Relaxed crystal structures

Ac2MgSiO6 (Fm-3m), relaxed in r2SCAN:
{"group": "Fm-3m", "cell": {"a": 7.757}, "sites": [["Ac", "8c", 0.25, 0.25, 0.25], ["Mg", "4b", 0.5, 0.5, 0.5], ["Si", "4a", 0, 0, 0], ["O", "24e", 0.2336, 0, 0]]}

Yb3SiO5 (I4/mcm), relaxed in r2SCAN:
{"group": "I4/mcm", "cell": {"a": 6.486, "c": 10.53}, "sites": [["Yb", "4a", 0, 0, 0.25], ["Yb", "8h", 0.6801, 0.1801, 0], ["Si", "4b", 0, 0.5, 0.25], ["O", "4c", 0, 0, 0], ["O", "16l", 0.1395, 0.6395, 0.1545]]}

PuSiO4 (I41/amd), relaxed in r2SCAN:
{"group": "I4_1/amd", "origin": 2, "cell": {"a": 6.987, "c": 6.188}, "sites": [["Pu", "4a", 0, 0.75, 0.125], ["Si", "4b", 0, 0.25, 0.375], ["O", "16h", 0, 0.072, 0.2042]]}

Ac2BeSiO6 (Fm-3m), relaxed in r2SCAN:
{"group": "Fm-3m", "cell": {"a": 7.591}, "sites": [["Ac", "8c", 0.25, 0.25, 0.25], ["Be", "4b", 0.5, 0.5, 0.5], ["Si", "4a", 0, 0, 0], ["O", "24e", 0.2411, 0, 0]]}

Ac2MgSiO6 (Fm-3m), relaxed in HSE06:
{"group": "Fm-3m", "cell": {"a": 7.732}, "sites": [["Ac", "8c", 0.25, 0.25, 0.25], ["Mg", "4b", 0.5, 0.5, 0.5], ["Si", "4a", 0, 0, 0], ["O", "24e", 0.2335, 0, 0]]}

Ac2MgSiO6 (Cmc21), relaxed in r2SCAN:
{"group": "Cmc2_1", "cell": {"a": 9.477, "b": 10.952, "c": 5.719}, "sites": [["Ac", "8b", 0.291, 0.1153, 0.75], ["Mg", "4a", 0, 0.0572, 0.3099], ["Si", "4a", 0, 0.323, 0.6861], ["O", "8b", 0.1434, 0.0202, 0.0395], ["O", "4a", 0, 0.2321, 0.4537], ["O", "4a", 0, 0.4604, 0.5652], ["O", "8b", 0.1444, 0.3045, 0.8343]]}

Ac2MgSiO6 (P63mc), relaxed in r2SCAN:
{"group": "P6_3mc", "cell": {"a": 5.494, "c": 9.207}, "sites": [["Ac", "2a", 0, 0, 0], ["Ac", "2b", "1/3", "2/3", 0.2627], ["Mg", "2b", "1/3", "2/3", 0.6261], ["Si", "2b", "1/3", "2/3", 0.9014], ["O", "6c", 0.1791, 0.8209, 0.785], ["O", "6c", 0.4881, 0.5119, 1.0125]]}
